Relaxed structures from a DFT study of interstitial C at the coincidence interface of Pnma NiSi(010) with Ta-terminated WC-type TaN(0001)

They can include metastable forms and reference structures, such as a clean host or a free molecule. Learned potentials proposed many of the starting structures, and made any amorphous part.

A periodic cell (CN57Ni72Si72Ta76), relaxed in r2SCAN with the first 58 atoms held:
278
Lattice="5.1101 5.5699 0 -15.3303 11.1397 0 -0.7997 1.3897 23.2833" pbc="T T T"
Ni -5.706 10.782 0.133
Si 3.203 4.311 0.188
Ni 1.537 6.147 0.25
Si -11.714 9.911 0.244
Ni -13.407 11.469 0.21
Si -9.02 13.521 0.212
Ni -1.057 0.913 0.331
Si 0.641 2.353 0.281
Si -1.726 4.547 0.31
Si -9.802 7.371 0.289
Si -7.123 8.72 0.261
Ni -8.191 11.133 0.304
Ni -10.764 12.067 0.304
Ni -5.947 6.6 0.428
Ni -0.877 6.773 0.406
Si -4.217 8.342 0.368
Si -1.801 9.191 0.352
Ni -3.2 11.145 0.428
Ni -3.438 6.082 0.469
Si 0.846 8.458 0.471
N -1.903 2.437 19.924
N 2.139 5.364 19.903
N 0.242 7.666 19.917
N -12.416 11.509 19.925
N -9.488 11.824 19.906
N -6.497 12.125 19.926
N -14.309 13.854 19.919
N -11.359 14.149 19.904
N -8.415 14.457 19.9
N -10.294 16.795 19.917
N -3.801 4.75 19.964
N -0.84 5.051 19.951
N -5.695 7.109 19.98
N -2.747 7.384 19.996
N -10.554 9.184 19.959
N -7.588 9.476 19.951
N -4.634 9.766 19.971
N -1.7 10.045 20.001
N -3.565 12.411 19.983
Ta 1.862 7.042 21.324
Ta -7.904 11.197 21.326
Ta -9.766 13.466 21.331
Ta -0.34 1.745 21.382
Ta 0.819 4.392 21.363
Ta -4.139 6.348 21.449
Ta -1.116 6.737 21.421
Ta -5.986 8.781 21.414
Ta -0.087 9.301 21.376
Ta -4.951 11.445 21.409
Ta -12.706 13.131 21.354
Ta -6.839 13.784 21.362
Ta -11.604 15.769 21.408
Ta -8.736 16.132 21.385
Ta -2.147 4.115 21.474
Ta -7.13 6.185 21.466
Ta -8.928 8.512 21.467
Ta -3.072 9.076 21.471
Ta -10.824 10.837 21.452
Ni -10.798 14.223 1.744
Si -9.953 16.374 1.746
Si -7.121 12.455 1.805
Si -12.507 12.721 1.82
Ni -0.78 3.154 1.943
Ni 1.773 3.726 1.887
Si 0.136 5.35 1.931
Si 2.614 7.227 1.945
Si -9.841 10.748 1.912
Ni -8.215 14.828 1.858
Ni -10.763 8.619 1.972
Ni -3.253 3.906 2.139
Si -4.981 5.387 2.103
Si -7.452 6.956 2.126
Ni -5.748 8.602 2.127
Si -2.357 7.159 2.155
Ni -0.656 8.705 2.221
Ni -8.218 9.203 2.196
Si -4.841 10.787 2.184
Ni -3.185 9.305 2.258
Ni -0.765 0.953 3.436
Si 3.48 4.333 3.432
Si 0.923 2.452 3.537
Ni -13.492 11.409 3.499
Ni -10.901 12.102 3.475
Si -9.209 13.594 3.49
Ni 1.79 5.881 3.607
Si -11.785 9.91 3.559
Ni -8.339 11.409 3.618
Si -1.599 4.424 3.696
Si -9.276 7.977 3.728
Ni -3.318 5.891 3.808
Ni -0.738 6.583 3.751
Si 0.948 8.097 3.779
Si -6.683 9.848 3.806
Ni -5.838 12.058 3.763
Ni -5.866 6.54 3.882
Si -4.207 8.062 3.862
Si -1.593 9.933 3.873
Ni -3.304 11.385 3.865
Si -12.527 12.715 5.125
Ni -10.861 14.222 5.12
Si -10.012 16.4 5.111
Ni -0.615 3.098 5.234
Ni 1.93 3.754 5.192
Si 2.817 7.158 5.221
Si -10.005 10.825 5.206
Ni -8.317 14.883 5.195
Si 0.269 5.285 5.332
Ni -10.891 8.63 5.303
Si -7.47 12.696 5.296
Ni -3.17 3.78 5.414
Ni -8.342 9.286 5.374
Si -4.886 5.267 5.512
Si -7.468 7.107 5.521
Si -2.317 7.149 5.456
Ni -0.628 8.659 5.496
Ni -3.216 9.298 5.533
Si -4.927 10.792 5.485
Ni -5.782 8.621 5.563
Ni -0.698 0.996 6.788
Ni -13.502 11.46 6.761
Si -9.325 13.626 6.834
Si -11.797 15.453 6.849
Si 0.954 2.538 6.912
Ni 1.917 5.883 6.92
Si -11.82 9.925 6.906
Ni -8.484 11.423 6.925
Ni -10.988 12.113 6.858
Si -1.482 4.387 6.978
Ni -0.629 6.56 7.045
Si -9.375 7.998 7.033
Ni -3.232 5.839 7.102
Si 1.055 8.07 7.108
Ni -5.95 12.089 7.076
Ni -5.857 6.511 7.204
Si -4.16 8.033 7.236
Si -6.839 9.894 7.156
Si -1.606 9.873 7.228
Ni -3.328 11.368 7.156
Ni -8.353 14.955 8.401
Si -9.987 16.509 8.388
Si -12.55 12.669 8.502
Ni -10.85 14.224 8.545
Ni 2.005 3.727 8.557
Si 3.012 7.084 8.59
Si -10.065 10.881 8.569
Si -7.669 12.731 8.617
Ni -0.491 3.277 8.652
Ni -3.013 3.765 8.693
Si 0.508 5.416 8.738
Si -2.212 7.042 8.72
Ni -11.039 8.631 8.699
Ni -8.475 9.216 8.67
Si -4.816 5.228 8.815
Si -7.545 7.106 8.835
Ni -5.856 8.627 8.801
Ni -0.498 8.59 8.808
Si -4.971 10.878 8.753
Ni -3.22 9.29 8.9
Ni -13.647 11.552 10.134
Ni -11.109 12.168 10.335
Si -9.614 14.913 10.342
Ni 2.327 5.603 10.4
Ni -3.218 5.661 10.42
Ni -5.879 6.545 10.434
Si -12.152 9.863 10.407
Si 0.826 2.606 10.47
Si -1.135 4.74 10.52
Si -9.847 7.61 10.517
Ni -6.547 11.896 10.525
Si -12.075 14.529 10.495
Ni -1.752 2.487 10.635
Si 4.524 6.035 10.601
Ni 0.15 6.682 10.592
Si -4.228 7.946 10.589
Si -7.353 9.648 10.614
Si -1.467 9.999 10.621
Ni -3.223 11.504 10.574
Si -8.861 11.996 10.606
Si 1.152 8.782 10.663
Ni -9.865 9.851 10.663
Ni -2.018 7.85 10.774
Ni -5.066 9.957 10.755
C -8.262 14.391 11.438
Ta 0.732 4.402 12.649
Ta -12.718 13.184 12.644
Ta 1.798 6.991 12.702
Ta -13.779 10.564 12.744
Ta -10.778 10.907 12.748
Ta -9.706 13.48 12.728
Ta -6.715 13.777 12.693
Ta -11.646 15.832 12.719
Ta -0.362 1.779 12.795
Ta -2.309 4.084 12.762
Ta -7.029 6.102 12.789
Ta -4.102 6.418 12.777
Ta -1.189 6.63 12.778
Ta -8.822 8.483 12.767
Ta -5.96 8.732 12.77
Ta -3.069 9.146 12.755
Ta -0.126 9.323 12.78
Ta -7.821 11.108 12.79
Ta -4.898 11.456 12.772
N -1.949 2.414 14.198
N 1.027 2.733 14.175
N -3.857 4.757 14.237
N -0.881 5.033 14.206
N 2.092 5.356 14.164
N -8.635 6.82 14.239
N -5.688 7.098 14.248
N -2.767 7.409 14.216
N 0.188 7.663 14.199
N -10.509 9.189 14.186
N -7.538 9.457 14.241
N -4.641 9.761 14.226
N -1.694 10.043 14.247
N -12.414 11.517 14.175
N -9.443 11.823 14.208
N -6.48 12.125 14.208
N -11.352 14.154 14.158
N -8.364 14.454 14.202
N -10.27 16.794 14.191
Ta -0.326 1.741 15.621
Ta -2.223 4.073 15.637
Ta 0.745 4.375 15.593
Ta -1.149 6.71 15.642
Ta 1.815 7.009 15.609
Ta -8.924 8.49 15.645
Ta -10.809 10.837 15.619
Ta -7.843 11.134 15.639
Ta -12.696 13.18 15.588
Ta -9.735 13.477 15.611
Ta -6.766 13.775 15.617
Ta -11.625 15.813 15.6
Ta -8.66 16.115 15.613
Ta -7.053 6.136 15.672
Ta -4.101 6.421 15.661
Ta -5.971 8.776 15.661
Ta -3.026 9.063 15.659
Ta -0.072 9.347 15.651
Ta -4.891 11.422 15.652
N 2.096 5.351 17.042
N -14.305 13.864 17.045
N -11.352 14.156 17.039
N -8.387 14.456 17.049
N -1.938 2.424 17.062
N -3.826 4.759 17.096
N -0.865 5.054 17.074
N -5.703 7.11 17.111
N -2.753 7.402 17.104
N 0.207 7.693 17.077
N -10.538 9.179 17.07
N -7.58 9.465 17.088
N -4.624 9.754 17.102
N -1.675 10.04 17.111
N -12.421 11.519 17.051
N -9.465 11.812 17.06
N -6.5 12.113 17.074
N -3.547 12.4 17.102
N -10.273 16.79 17.052
Ta -0.326 1.745 18.496
Ta -2.207 4.082 18.532
Ta 0.754 4.378 18.496
Ta -1.137 6.715 18.531
Ta 1.831 7.015 18.489
Ta -8.934 8.495 18.541
Ta -5.977 8.777 18.544
Ta -0.06 9.352 18.532
Ta -10.821 10.834 18.516
Ta -7.859 11.131 18.503
Ta -4.9 11.423 18.536
Ta -12.702 13.178 18.484
Ta -9.747 13.476 18.481
Ta -6.782 13.776 18.506
Ta -11.625 15.815 18.491
Ta -8.666 16.112 18.497
Ta -7.055 6.137 18.562
Ta -4.095 6.422 18.556
Ta -3.02 9.063 18.562

A periodic cell (CN57Ni72Si72Ta76), relaxed in r2SCAN with the first 58 atoms held:
278
Lattice="5.1101 5.5699 0 -15.3303 11.1397 0 -0.7997 1.3897 23.2833" pbc="T T T"
Ni -5.706 10.782 0.133
Si 3.203 4.311 0.188
Ni 1.537 6.147 0.25
Si -11.714 9.911 0.244
Ni -13.407 11.469 0.21
Si -9.02 13.521 0.212
Ni -1.057 0.913 0.331
Si 0.641 2.353 0.281
Si -1.726 4.547 0.31
Si -9.802 7.371 0.289
Si -7.123 8.72 0.261
Ni -8.191 11.133 0.304
Ni -10.764 12.067 0.304
Ni -5.947 6.6 0.428
Ni -0.877 6.773 0.406
Si -4.217 8.342 0.368
Si -1.801 9.191 0.352
Ni -3.2 11.145 0.428
Ni -3.438 6.082 0.469
Si 0.846 8.458 0.471
N -1.903 2.437 19.924
N 2.139 5.364 19.903
N 0.242 7.666 19.917
N -12.416 11.509 19.925
N -9.488 11.824 19.906
N -6.497 12.125 19.926
N -14.309 13.854 19.919
N -11.359 14.149 19.904
N -8.415 14.457 19.9
N -10.294 16.795 19.917
N -3.801 4.75 19.964
N -0.84 5.051 19.951
N -5.695 7.109 19.98
N -2.747 7.384 19.996
N -10.554 9.184 19.959
N -7.588 9.476 19.951
N -4.634 9.766 19.971
N -1.7 10.045 20.001
N -3.565 12.411 19.983
Ta 1.862 7.042 21.324
Ta -7.904 11.197 21.326
Ta -9.766 13.466 21.331
Ta -0.34 1.745 21.382
Ta 0.819 4.392 21.363
Ta -4.139 6.348 21.449
Ta -1.116 6.737 21.421
Ta -5.986 8.781 21.414
Ta -0.087 9.301 21.376
Ta -4.951 11.445 21.409
Ta -12.706 13.131 21.354
Ta -6.839 13.784 21.362
Ta -11.604 15.769 21.408
Ta -8.736 16.132 21.385
Ta -2.147 4.115 21.474
Ta -7.13 6.185 21.466
Ta -8.928 8.512 21.467
Ta -3.072 9.076 21.471
Ta -10.824 10.837 21.452
Ni -10.803 14.221 1.748
Si -9.956 16.369 1.746
Si -7.142 12.464 1.817
Si -12.504 12.713 1.827
Ni -0.778 3.15 1.945
Ni 1.778 3.716 1.895
Si 0.142 5.344 1.929
Si 2.617 7.223 1.948
Si -9.848 10.754 1.922
Ni -8.218 14.823 1.864
Ni -10.768 8.621 1.972
Ni -3.253 3.905 2.139
Si -4.984 5.388 2.103
Si -7.458 6.964 2.123
Ni -5.755 8.612 2.127
Si -2.362 7.168 2.151
Ni -0.658 8.709 2.222
Ni -8.226 9.207 2.198
Si -4.851 10.797 2.188
Ni -3.192 9.313 2.255
Ni -0.763 0.943 3.442
Si 0.924 2.442 3.543
Si 3.481 4.316 3.452
Ni -13.493 11.401 3.5
Ni -10.909 12.098 3.499
Si -9.22 13.598 3.502
Ni 1.791 5.876 3.613
Si -11.786 9.9 3.574
Ni -8.352 11.412 3.636
Si -1.601 4.428 3.692
Ni -0.74 6.583 3.743
Si -9.294 7.99 3.736
Ni -3.321 5.898 3.798
Si 0.948 8.094 3.774
Si -6.694 9.856 3.807
Ni -5.851 12.068 3.772
Ni -5.873 6.551 3.878
Si -4.212 8.071 3.859
Si -1.599 9.946 3.865
Ni -3.312 11.396 3.86
Si -10.004 16.395 5.124
Ni -0.622 3.095 5.234
Ni 1.921 3.735 5.21
Si 2.815 7.162 5.22
Si -10.02 10.831 5.236
Si -12.536 12.68 5.163
Ni -10.866 14.206 5.152
Ni -8.322 14.879 5.21
Si 0.264 5.284 5.328
Ni -10.904 8.638 5.337
Si -7.484 12.704 5.317
Ni -3.175 3.79 5.401
Si -2.325 7.162 5.443
Ni -8.353 9.296 5.377
Si -4.888 5.277 5.502
Si -7.476 7.118 5.516
Ni -0.632 8.67 5.483
Ni -3.22 9.311 5.527
Si -4.933 10.798 5.482
Ni -5.789 8.631 5.563
Ni -0.712 0.966 6.81
Ni -13.522 11.428 6.836
Si -11.793 15.464 6.836
Si 0.924 2.486 6.891
Ni 1.905 5.904 6.9
Ni -10.995 12.105 6.901
Si -9.333 13.651 6.892
Si -1.49 4.405 6.965
Ni -0.644 6.582 7.027
Si -9.374 8.011 7.043
Si -11.843 9.907 6.969
Ni -8.491 11.432 6.95
Ni -3.239 5.856 7.094
Si 1.041 8.092 7.099
Ni -5.944 12.098 7.08
Ni -5.857 6.522 7.19
Si -4.16 8.043 7.231
Si -6.846 9.894 7.163
Si -1.614 9.883 7.216
Ni -3.333 11.375 7.15
Ni 1.968 3.755 8.417
Si -10.056 16.421 8.442
Si 2.989 7.169 8.55
Si -12.592 12.67 8.545
Ni -0.489 3.288 8.637
Si -10.046 10.883 8.603
Si -7.635 12.737 8.608
Ni -10.891 14.223 8.552
Ni -8.358 14.935 8.552
Ni -3.016 3.8 8.684
Si 0.474 5.447 8.712
Si -2.206 7.039 8.73
Ni -8.471 9.197 8.691
Si -4.829 5.244 8.803
Si -7.534 7.098 8.83
Ni -11.031 8.646 8.78
Ni -5.85 8.632 8.806
Ni -0.518 8.619 8.802
Si -4.967 10.882 8.751
Ni -3.225 9.297 8.898
Ni -13.676 11.451 10.135
Ni -11.054 12.133 10.329
Ni -3.25 5.665 10.427
Ni 2.247 5.846 10.382
Ni -5.882 6.542 10.433
Si -12.562 14.903 10.434
Si 0.748 2.487 10.477
Si -1.164 4.776 10.503
Si -9.747 7.689 10.494
Si -12.031 9.96 10.509
Ni -6.451 11.966 10.497
Si -9.457 14.641 10.508
Ni -1.708 2.528 10.641
Si 4.476 6.023 10.589
Ni 0.064 6.724 10.569
Si -4.25 7.956 10.592
Si 1.175 8.761 10.647
Si -7.308 9.694 10.612
Si -1.48 10 10.616
Ni -3.217 11.513 10.581
Si -8.733 12.168 10.645
Ni -9.694 9.961 10.703
Ni -2.059 7.86 10.783
Ni -5.051 9.975 10.76
C -11.203 14.037 11.262
Ta 0.729 4.385 12.606
Ta -12.692 13.153 12.627
Ta 1.79 7.01 12.701
Ta -13.739 10.531 12.687
Ta -9.732 13.461 12.733
Ta -6.688 13.785 12.661
Ta -11.612 15.818 12.735
Ta -0.377 1.759 12.818
Ta -2.304 4.087 12.765
Ta -7.023 6.109 12.791
Ta -4.104 6.426 12.779
Ta -1.197 6.632 12.783
Ta -8.809 8.499 12.778
Ta -5.958 8.747 12.775
Ta -3.071 9.155 12.757
Ta -0.121 9.324 12.765
Ta -10.789 10.854 12.783
Ta -7.815 11.148 12.795
Ta -4.893 11.476 12.773
N 2.09 5.348 14.138
N -1.952 2.411 14.201
N 1.029 2.724 14.159
N -3.858 4.76 14.235
N -0.879 5.03 14.201
N -8.631 6.827 14.241
N -5.685 7.104 14.249
N -2.766 7.414 14.218
N 0.189 7.663 14.196
N -10.498 9.179 14.189
N -7.53 9.468 14.244
N -4.638 9.771 14.226
N -1.69 10.045 14.244
N -12.421 11.52 14.167
N -9.427 11.808 14.22
N -6.466 12.123 14.212
N -11.358 14.148 14.179
N -8.355 14.453 14.154
N -10.269 16.784 14.19
Ta -0.326 1.737 15.622
Ta -2.222 4.073 15.636
Ta 0.747 4.37 15.579
Ta -1.147 6.71 15.641
Ta 1.815 7.006 15.606
Ta -8.917 8.491 15.65
Ta -0.07 9.348 15.648
Ta -10.804 10.837 15.626
Ta -7.838 11.134 15.642
Ta -12.699 13.174 15.589
Ta -9.73 13.474 15.609
Ta -6.764 13.775 15.605
Ta -11.625 15.809 15.602
Ta -8.659 16.108 15.597
Ta -7.049 6.138 15.672
Ta -4.098 6.423 15.661
Ta -5.967 8.78 15.663
Ta -3.023 9.066 15.659
Ta -4.887 11.425 15.653
N 2.095 5.348 17.038
N -12.423 11.516 17.046
N -14.303 13.863 17.042
N -11.351 14.152 17.037
N -8.384 14.455 17.043
N -10.27 16.785 17.049
N -1.937 2.422 17.061
N -3.825 4.759 17.094
N -0.862 5.053 17.07
N -5.7 7.111 17.112
N -2.751 7.402 17.104
N 0.209 7.693 17.075
N -10.538 9.177 17.069
N -7.577 9.467 17.091
N -4.621 9.757 17.103
N -1.672 10.041 17.111
N -9.463 11.812 17.061
N -6.497 12.116 17.072
N -3.543 12.402 17.104
Ta -0.325 1.744 18.495
Ta -2.205 4.082 18.532
Ta 0.755 4.377 18.492
Ta -1.135 6.714 18.529
Ta 1.832 7.014 18.487
Ta -8.932 8.495 18.543
Ta -5.975 8.778 18.545
Ta -0.059 9.351 18.532
Ta -10.82 10.833 18.517
Ta -7.858 11.132 18.504
Ta -4.898 11.424 18.537
Ta -12.702 13.176 18.483
Ta -9.746 13.476 18.479
Ta -6.782 13.776 18.504
Ta -11.624 15.814 18.49
Ta -8.665 16.11 18.493
Ta -7.053 6.137 18.563
Ta -4.093 6.422 18.556
Ta -3.018 9.063 18.562

A periodic cell (N57Ni72Si72Ta76), relaxed in r2SCAN with the first 58 atoms held:
277
Lattice="5.1101 5.5699 0 -15.3303 11.1397 0 -0.7997 1.3897 23.2833" pbc="T T T"
Ni -5.706 10.782 0.133
Si 3.203 4.311 0.188
Ni 1.537 6.147 0.25
Si -11.714 9.911 0.244
Ni -13.407 11.469 0.21
Si -9.02 13.521 0.212
Ni -1.057 0.913 0.331
Si 0.641 2.353 0.281
Si -1.726 4.547 0.31
Si -9.802 7.371 0.289
Si -7.123 8.72 0.261
Ni -8.191 11.133 0.304
Ni -10.764 12.067 0.304
Ni -5.947 6.6 0.428
Ni -0.877 6.773 0.406
Si -4.217 8.342 0.368
Si -1.801 9.191 0.352
Ni -3.2 11.145 0.428
Ni -3.438 6.082 0.469
Si 0.846 8.458 0.471
N -1.903 2.437 19.924
N 2.139 5.364 19.903
N 0.242 7.666 19.917
N -12.416 11.509 19.925
N -9.488 11.824 19.906
N -6.497 12.125 19.926
N -14.309 13.854 19.919
N -11.359 14.149 19.904
N -8.415 14.457 19.9
N -10.294 16.795 19.917
N -3.801 4.75 19.964
N -0.84 5.051 19.951
N -5.695 7.109 19.98
N -2.747 7.384 19.996
N -10.554 9.184 19.959
N -7.588 9.476 19.951
N -4.634 9.766 19.971
N -1.7 10.045 20.001
N -3.565 12.411 19.983
Ta 1.862 7.042 21.324
Ta -7.904 11.197 21.326
Ta -9.766 13.466 21.331
Ta -0.34 1.745 21.382
Ta 0.819 4.392 21.363
Ta -4.139 6.348 21.449
Ta -1.116 6.737 21.421
Ta -5.986 8.781 21.414
Ta -0.087 9.301 21.376
Ta -4.951 11.445 21.409
Ta -12.706 13.131 21.354
Ta -6.839 13.784 21.362
Ta -11.604 15.769 21.408
Ta -8.736 16.132 21.385
Ta -2.147 4.115 21.474
Ta -7.13 6.185 21.466
Ta -8.928 8.512 21.467
Ta -3.072 9.076 21.471
Ta -10.824 10.837 21.452
Ni -10.801 14.222 1.748
Si -7.135 12.46 1.817
Si -12.504 12.711 1.829
Si -9.954 16.374 1.754
Ni -0.777 3.148 1.948
Ni 1.779 3.716 1.895
Si 0.142 5.344 1.934
Si -9.843 10.752 1.922
Ni -8.217 14.824 1.863
Si 2.619 7.217 1.952
Ni -10.765 8.62 1.973
Ni -3.251 3.899 2.144
Si -4.979 5.386 2.107
Si -7.452 6.956 2.13
Ni -5.75 8.604 2.13
Si -2.356 7.155 2.16
Ni -0.655 8.702 2.225
Ni -8.221 9.203 2.201
Si -4.843 10.789 2.188
Ni -3.187 9.303 2.26
Ni -0.759 0.943 3.457
Si 0.93 2.443 3.55
Si 3.486 4.317 3.453
Ni -13.491 11.4 3.509
Ni -10.902 12.098 3.495
Si -9.213 13.599 3.503
Ni 1.796 5.87 3.618
Si -11.784 9.901 3.574
Ni -8.344 11.411 3.636
Si -1.596 4.413 3.704
Si -9.285 7.981 3.736
Ni -3.314 5.885 3.814
Ni -0.735 6.573 3.756
Si 0.953 8.086 3.783
Si -6.687 9.849 3.811
Ni -5.843 12.06 3.77
Ni -5.867 6.537 3.888
Si -4.208 8.06 3.867
Si -1.594 9.931 3.876
Ni -3.306 11.386 3.869
Si -10.002 16.391 5.138
Ni -0.611 3.082 5.246
Ni 1.935 3.733 5.218
Si 2.822 7.141 5.239
Si -10.012 10.827 5.231
Si -12.53 12.687 5.16
Ni -10.859 14.209 5.151
Ni -8.314 14.879 5.216
Si 0.274 5.27 5.338
Ni -10.894 8.633 5.332
Si -7.471 12.698 5.316
Ni -3.167 3.768 5.42
Ni -8.346 9.287 5.38
Si -4.881 5.26 5.514
Si -7.471 7.11 5.526
Si -2.316 7.146 5.46
Ni -0.625 8.653 5.498
Ni -3.217 9.297 5.537
Si -4.931 10.793 5.492
Ni -5.784 8.623 5.571
Ni -0.692 0.968 6.817
Ni -13.5 11.436 6.831
Si 0.953 2.51 6.93
Ni 1.921 5.865 6.932
Ni -8.486 11.427 6.946
Ni -10.981 12.109 6.888
Si -9.316 13.648 6.882
Si -11.79 15.43 6.88
Si -1.478 4.375 6.984
Ni -0.629 6.55 7.046
Si -9.378 8.005 7.05
Si -11.82 9.906 6.964
Ni -3.228 5.831 7.106
Si 1.056 8.057 7.111
Ni -5.949 12.093 7.095
Ni -5.852 6.507 7.204
Si -4.156 8.027 7.239
Si -6.846 9.889 7.169
Si -1.606 9.87 7.228
Ni -3.327 11.366 7.158
Si -10.018 16.445 8.443
Ni -8.334 14.944 8.531
Ni 1.995 3.712 8.569
Si 3.004 7.074 8.6
Si -10.046 10.895 8.612
Si -12.548 12.648 8.554
Si -7.659 12.737 8.627
Ni -10.842 14.209 8.595
Ni -0.492 3.254 8.661
Ni -3.01 3.753 8.697
Si 0.498 5.403 8.741
Si -2.206 7.032 8.728
Ni -8.472 9.195 8.694
Si -4.812 5.219 8.814
Si -7.532 7.098 8.834
Ni -11.03 8.64 8.783
Ni -5.846 8.628 8.808
Ni -0.502 8.586 8.807
Si -4.964 10.877 8.755
Ni -3.218 9.286 8.901
Ni -13.656 11.482 10.168
Ni 2.283 5.61 10.415
Ni -3.219 5.65 10.425
Ni -5.873 6.535 10.43
Ni -11.112 12.144 10.358
Si 0.855 2.585 10.47
Si -1.135 4.724 10.516
Si -9.767 7.665 10.501
Si -12.059 9.941 10.516
Ni -6.495 11.971 10.511
Si -12.076 14.567 10.498
Si -9.485 14.729 10.487
Ni -1.747 2.473 10.643
Si 4.497 6.009 10.59
Ni 0.12 6.686 10.589
Si -4.242 7.956 10.592
Si -7.324 9.701 10.615
Si -1.464 9.992 10.619
Ni -3.214 11.497 10.572
Si -8.821 12.174 10.644
Si 1.154 8.773 10.664
Ni -9.726 9.94 10.701
Ni -2.039 7.849 10.779
Ni -5.062 9.977 10.761
Ta 0.72 4.401 12.648
Ta -12.733 13.174 12.633
Ta 1.795 6.99 12.699
Ta -13.794 10.525 12.689
Ta -9.751 13.479 12.726
Ta -6.708 13.803 12.661
Ta -11.651 15.833 12.733
Ta -0.352 1.762 12.788
Ta -2.307 4.081 12.762
Ta -7.028 6.113 12.786
Ta -4.103 6.426 12.775
Ta -1.194 6.633 12.78
Ta -8.82 8.509 12.775
Ta -5.965 8.75 12.772
Ta -3.072 9.157 12.754
Ta -0.125 9.326 12.778
Ta -10.803 10.907 12.767
Ta -7.833 11.163 12.782
Ta -4.902 11.482 12.77
N -1.948 2.41 14.192
N 1.021 2.729 14.171
N -3.857 4.76 14.235
N -0.881 5.032 14.204
N 2.088 5.354 14.159
N -8.636 6.832 14.236
N -5.688 7.107 14.245
N -2.768 7.415 14.215
N 0.187 7.665 14.198
N -10.507 9.187 14.18
N -7.537 9.474 14.237
N -4.642 9.774 14.222
N -1.695 10.049 14.244
N -12.425 11.51 14.162
N -9.438 11.819 14.212
N -6.476 12.128 14.203
N -11.366 14.151 14.156
N -8.36 14.456 14.159
N -10.273 16.79 14.186
Ta -0.33 1.738 15.618
Ta -2.224 4.073 15.635
Ta 0.743 4.373 15.591
Ta -1.15 6.712 15.641
Ta 1.814 7.009 15.607
Ta -8.921 8.496 15.645
Ta -0.073 9.35 15.649
Ta -10.81 10.839 15.62
Ta -7.843 11.139 15.636
Ta -4.891 11.428 15.649
Ta -12.701 13.176 15.585
Ta -9.734 13.478 15.604
Ta -6.768 13.779 15.601
Ta -11.627 15.809 15.602
Ta -8.662 16.111 15.597
Ta -7.052 6.142 15.669
Ta -4.101 6.425 15.659
Ta -5.971 8.783 15.659
Ta -3.026 9.068 15.657
N 2.095 5.35 17.041
N -12.426 11.517 17.044
N -14.306 13.862 17.043
N -11.353 14.153 17.036
N -8.387 14.456 17.041
N -10.273 16.788 17.047
N -1.939 2.424 17.06
N -3.827 4.761 17.094
N -0.865 5.054 17.072
N -5.703 7.114 17.11
N -2.753 7.404 17.102
N 0.207 7.694 17.075
N -10.541 9.18 17.066
N -7.58 9.47 17.087
N -4.623 9.759 17.1
N -1.675 10.043 17.109
N -9.466 11.815 17.057
N -6.501 12.118 17.069
N -3.546 12.404 17.101
Ta -0.326 1.744 18.495
Ta -2.207 4.082 18.532
Ta 0.754 4.377 18.495
Ta -1.137 6.715 18.53
Ta 1.831 7.015 18.488
Ta -8.934 8.497 18.54
Ta -5.976 8.779 18.543
Ta -0.06 9.353 18.532
Ta -10.821 10.834 18.514
Ta -7.859 11.133 18.502
Ta -4.899 11.425 18.535
Ta -12.702 13.177 18.482
Ta -9.747 13.476 18.478
Ta -6.783 13.777 18.502
Ta -11.625 15.814 18.49
Ta -8.666 16.111 18.492
Ta -7.055 6.139 18.561
Ta -4.095 6.423 18.555
Ta -3.019 9.064 18.561
